Relaxed structures: I41/amd Sn(110) on P63mc AlN(0001)A

5 cells of Sn(110) on 8 of AlN(0001)A, with [1-13] along [11-20]; the film is strained by +4.4% and −2.9% in the plane and −0.2% along its normal. The learned potential PET-MAD placed the film on the substrate, for up to three pairs of terminations. DFT then relaxed up to 6 Å on each side of the interface, with the rest of the substrate held and the rest of the film rigid, and the same atoms of each slab alone.

The interface (Al72N72Sn30), relaxed in r2SCAN+rVV10:
174
Lattice="6.2031 0 0 0 10.7442 0 0 0 48" pbc="T T F"
Al 4.652 2.683 7.043
Al 1.55 8.056 7.043
N 4.652 1.018 7.885
N 3.21 3.516 7.887
N 6.093 3.517 7.888
N 1.55 6.39 7.885
N 0.108 8.888 7.887
N 2.991 8.889 7.888
N 1.548 0.893 8.129
N 4.65 6.265 8.129
Al 1.549 4.474 8.287
Al 4.651 9.846 8.287
Al 0.085 1.739 8.645
Al 3.015 1.738 8.645
Al 4.651 4.575 8.645
Al 3.187 7.111 8.645
Al 6.117 7.11 8.645
Al 1.55 9.947 8.645
N 1.549 4.475 10.302
N 4.651 9.847 10.302
N 3.11 1.794 10.509
N 6.194 1.795 10.508
N 4.651 4.465 10.509
N 0.009 7.166 10.509
N 3.092 7.167 10.508
N 1.549 9.837 10.509
Al 4.651 0.88 11.045
Al 0.01 3.589 11.045
Al 3.088 3.586 11.043
Al 1.55 6.252 11.045
Al 3.112 8.961 11.045
Al 6.19 8.958 11.043
Al 1.55 0.893 11.062
Al 4.652 6.265 11.062
N 1.551 0.895 12.939
N 4.652 0.895 12.939
N 0 3.581 12.939
N 3.102 3.581 12.939
N 1.551 6.267 12.939
N 4.652 6.267 12.939
N 0 8.954 12.939
N 3.102 8.954 12.939
Al 0 1.791 13.527
Al 3.102 1.791 13.527
Al 1.551 4.477 13.527
Al 4.652 4.477 13.527
Al 0 7.163 13.527
Al 3.102 7.163 13.527
Al 1.551 9.849 13.527
Al 4.652 9.849 13.527
N 0 1.791 15.425
N 3.102 1.791 15.425
N 1.551 4.477 15.425
N 4.652 4.477 15.425
N 0 7.163 15.425
N 3.102 7.163 15.425
N 1.551 9.849 15.425
N 4.652 9.849 15.425
Al 1.551 0.895 16.013
Al 4.652 0.895 16.013
Al 0 3.581 16.013
Al 3.102 3.581 16.013
Al 1.551 6.267 16.013
Al 4.652 6.267 16.013
Al 0 8.954 16.013
Al 3.102 8.954 16.013
N 1.551 0.895 17.91
N 4.652 0.895 17.91
N 0 3.581 17.91
N 3.102 3.581 17.91
N 1.551 6.267 17.91
N 4.652 6.267 17.91
N 0 8.954 17.91
N 3.102 8.954 17.91
Al 0 1.791 18.499
Al 3.102 1.791 18.499
Al 1.551 4.477 18.499
Al 4.652 4.477 18.499
Al 0 7.163 18.499
Al 3.102 7.163 18.499
Al 1.551 9.849 18.499
Al 4.652 9.849 18.499
N 0 1.791 20.396
N 3.102 1.791 20.396
N 1.551 4.477 20.396
N 4.652 4.477 20.396
N 0 7.163 20.396
N 3.102 7.163 20.396
N 1.551 9.849 20.396
N 4.652 9.849 20.396
Al 1.551 0.895 20.985
Al 4.652 0.895 20.985
Al 0 3.581 20.985
Al 3.102 3.581 20.985
Al 1.551 6.267 20.985
Al 4.652 6.267 20.985
Al 0 8.954 20.985
Al 3.102 8.954 20.985
N 1.551 0.895 22.882
N 4.652 0.895 22.882
N 0 3.581 22.882
N 3.102 3.581 22.882
N 1.551 6.267 22.882
N 4.652 6.267 22.882
N 0 8.954 22.882
N 3.102 8.954 22.882
Al 0.006 1.789 23.476
Al 3.096 1.789 23.477
Al 1.551 4.482 23.469
Al 4.652 4.473 23.472
Al 0.006 7.164 23.469
Al 3.097 7.164 23.473
Al 4.65 9.847 23.457
Al 1.551 9.854 23.479
N 4.643 9.852 25.334
N 0.016 1.791 25.381
N 3.087 1.793 25.382
N 1.552 4.492 25.361
N 4.653 4.469 25.382
N 0.012 7.169 25.364
N 3.099 7.165 25.372
N 1.549 9.865 25.383
Al 4.652 0.883 25.936
Al 4.661 6.279 25.916
Al 6.181 8.971 25.942
Al 1.552 0.896 26.006
Al 0.028 3.587 25.955
Al 3.076 3.588 25.961
Al 1.552 6.265 25.997
Al 3.11 8.966 25.959
N 4.654 0.937 27.788
N 6.199 3.575 27.849
N 4.676 6.261 27.816
N 3.059 8.938 27.833
N 6.19 8.962 27.808
N 3.113 3.579 27.86
N 1.553 6.325 27.903
N 1.554 0.9 28.002
Al 4.66 4.47 28.255
Al 6.149 1.815 28.449
Al 6.199 7.214 28.442
Al 1.526 9.784 28.448
Al 3.165 1.817 28.47
Al 3.123 7.179 28.45
Sn 4.616 9.873 29.019
Sn 1.55 4.498 29.119
Sn 4.71 2.229 30.889
Sn 4.333 7.082 30.93
Sn 1.048 8.477 30.963
Sn 0.039 0.158 32.422
Sn 5.147 4.666 32.41
Sn 2.737 1.367 32.926
Sn 1.308 6.338 32.924
Sn 3.872 9.1 32.957
Sn 3.407 5.319 34.738
Sn 1.034 3.234 34.793
Sn 5.651 7.545 34.872
Sn 4.892 1.227 34.974
Sn 1.791 9.494 34.989
Sn 1.483 1.067 36.916
Sn 3.965 3.215 36.916
Sn 0.243 5.364 36.916
Sn 2.724 7.513 36.916
Sn 5.205 9.662 36.916
Sn 5.818 2.128 39.081
Sn 2.096 4.277 39.081
Sn 4.577 6.425 39.081
Sn 0.855 8.574 39.081
Sn 3.336 10.723 39.081
Sn 2.728 2.131 41.041
Sn 5.21 4.279 41.041
Sn 1.488 6.428 41.041
Sn 3.969 8.577 41.041
Sn 0.247 10.726 41.041

The strained slab of I41/amd Sn(110) alone (Sn30), relaxed in r2SCAN+rVV10:
30
Lattice="6.2031 0 0 0 10.7442 0 0 0 24" pbc="T T F"
Sn 4.762 2.112 6.809
Sn 1.047 4.262 6.808
Sn 3.521 6.409 6.808
Sn 6.006 8.561 6.81
Sn 2.285 10.707 6.807
Sn 6.01 0.192 8.73
Sn 2.283 2.337 8.731
Sn 4.769 4.489 8.729
Sn 1.045 6.637 8.731
Sn 3.525 8.784 8.73
Sn 3.87 1.027 10.961
Sn 0.146 3.175 10.962
Sn 2.63 5.325 10.961
Sn 5.109 7.473 10.962
Sn 1.389 9.622 10.961
Sn 1.271 1.194 12.98
Sn 3.753 3.343 12.98
Sn 0.031 5.492 12.98
Sn 2.512 7.641 12.98
Sn 4.993 9.79 12.98
Sn 3.124 0.107 15.146
Sn 5.606 2.256 15.146
Sn 1.884 4.404 15.146
Sn 4.365 6.553 15.146
Sn 0.643 8.702 15.146
Sn 0.035 0.11 17.105
Sn 2.517 2.259 17.105
Sn 4.998 4.407 17.105
Sn 1.276 6.556 17.105
Sn 3.757 8.705 17.105

The interface (Al72N72Sn30), relaxed in r2SCAN+rVV10:
174
Lattice="6.2031 0 0 0 10.7442 0 0 0 48" pbc="T T F"
N 1.55 0.866 7.346
N 3.122 3.594 7.342
N 6.178 3.592 7.345
N 4.652 6.238 7.346
N 0.02 8.966 7.342
N 3.076 8.964 7.345
Al 4.651 4.475 7.792
Al 1.549 9.847 7.792
Al 0.213 1.912 7.878
Al 2.885 1.915 7.877
Al 1.548 4.227 7.877
Al 3.315 7.284 7.878
Al 5.987 7.287 7.877
Al 4.65 9.599 7.877
N 3.123 1.777 9.731
N 6.18 1.777 9.733
N 1.55 4.501 9.732
N 0.022 7.149 9.731
N 3.079 7.149 9.733
N 4.652 9.873 9.732
N 4.652 4.476 9.761
N 1.55 9.848 9.761
Al 1.55 0.866 10.307
Al 4.651 0.894 10.332
Al 3.126 3.595 10.307
Al 6.177 3.595 10.307
Al 4.652 6.238 10.307
Al 1.55 6.266 10.332
Al 0.024 8.967 10.307
Al 3.076 8.967 10.307
N 1.551 0.895 12.204
N 4.652 0.895 12.204
N 0 3.581 12.204
N 3.102 3.581 12.204
N 1.551 6.267 12.204
N 4.652 6.267 12.204
N 0 8.954 12.204
N 3.102 8.954 12.204
Al 0 1.791 12.792
Al 3.102 1.791 12.792
Al 1.551 4.477 12.792
Al 4.652 4.477 12.792
Al 0 7.163 12.792
Al 3.102 7.163 12.792
Al 1.551 9.849 12.792
Al 4.652 9.849 12.792
N 0 1.791 14.689
N 3.102 1.791 14.689
N 1.551 4.477 14.689
N 4.652 4.477 14.689
N 0 7.163 14.689
N 3.102 7.163 14.689
N 1.551 9.849 14.689
N 4.652 9.849 14.689
Al 1.551 0.895 15.278
Al 4.652 0.895 15.278
Al 0 3.581 15.278
Al 3.102 3.581 15.278
Al 1.551 6.267 15.278
Al 4.652 6.267 15.278
Al 0 8.954 15.278
Al 3.102 8.954 15.278
N 1.551 0.895 17.175
N 4.652 0.895 17.175
N 0 3.581 17.175
N 3.102 3.581 17.175
N 1.551 6.267 17.175
N 4.652 6.267 17.175
N 0 8.954 17.175
N 3.102 8.954 17.175
Al 0 1.791 17.764
Al 3.102 1.791 17.764
Al 1.551 4.477 17.764
Al 4.652 4.477 17.764
Al 0 7.163 17.764
Al 3.102 7.163 17.764
Al 1.551 9.849 17.764
Al 4.652 9.849 17.764
N 0 1.791 19.661
N 3.102 1.791 19.661
N 1.551 4.477 19.661
N 4.652 4.477 19.661
N 0 7.163 19.661
N 3.102 7.163 19.661
N 1.551 9.849 19.661
N 4.652 9.849 19.661
Al 1.551 0.895 20.25
Al 4.652 0.895 20.25
Al 0 3.581 20.25
Al 3.102 3.581 20.25
Al 1.551 6.267 20.25
Al 4.652 6.267 20.25
Al 0 8.954 20.25
Al 3.102 8.954 20.25
N 1.551 0.895 22.147
N 4.652 0.895 22.147
N 0 3.581 22.147
N 3.102 3.581 22.147
N 1.551 6.267 22.147
N 4.652 6.267 22.147
N 0 8.954 22.147
N 3.102 8.954 22.147
Al 0 1.791 22.736
Al 3.102 1.791 22.736
Al 1.551 4.477 22.736
Al 4.652 4.477 22.736
Al 0 7.163 22.736
Al 3.102 7.163 22.736
Al 1.551 9.849 22.736
Al 4.652 9.849 22.736
N 0.003 1.808 24.641
N 3.084 1.79 24.633
N 4.649 4.472 24.64
N 0.013 7.16 24.647
N 3.101 7.159 24.635
N 4.656 9.847 24.646
N 1.544 9.86 24.632
N 1.552 4.482 24.652
Al 1.537 0.901 25.247
Al 4.648 0.919 25.174
Al 0 3.599 25.249
Al 3.098 3.576 25.225
Al 4.656 6.263 25.216
Al 0.014 8.948 25.204
Al 3.084 8.948 25.182
Al 1.563 6.263 25.254
N 4.635 0.905 27.054
N 3.097 3.546 27.136
N 4.667 6.269 27.1
N 0.001 8.964 27.137
N 3.084 8.969 27.072
N 1.512 0.895 27.171
N 6.195 3.627 27.167
N 1.582 6.278 27.187
Al 4.63 9.869 27.465
Al 3.084 1.757 27.726
Al 4.611 4.497 27.741
Al 0.006 7.154 27.725
Al 6.144 1.812 27.765
Al 1.576 4.469 27.776
Al 3.157 7.201 27.761
Al 1.559 9.85 27.764
N 5.802 1.879 29.54
N 3.401 7.408 29.583
Sn 3.976 1.2 30.314
Sn 3.242 5.268 30.271
Sn 5.49 7.471 30.359
Sn 2.19 9.047 30.415
Sn 0.906 3.062 30.601
Sn 4.804 9.675 32.206
Sn 5.786 5.161 32.274
Sn 1.034 0.691 32.501
Sn 3.57 2.997 32.58
Sn 2.051 6.919 32.587
Sn 1.658 4.191 34.526
Sn 4.235 6.358 34.53
Sn 0.38 8.45 34.542
Sn 3.056 10.636 34.504
Sn 5.556 2.022 34.569
Sn 2.211 1.992 36.578
Sn 4.692 4.141 36.578
Sn 0.97 6.29 36.578
Sn 3.452 8.439 36.578
Sn 5.933 10.588 36.578
Sn 4.064 0.905 38.743
Sn 0.342 3.054 38.743
Sn 2.823 5.202 38.743
Sn 5.305 7.351 38.743
Sn 1.583 9.5 38.743
Sn 0.975 0.908 40.703
Sn 3.456 3.057 40.703
Sn 5.937 5.205 40.703
Sn 2.215 7.354 40.703
Sn 4.697 9.503 40.703
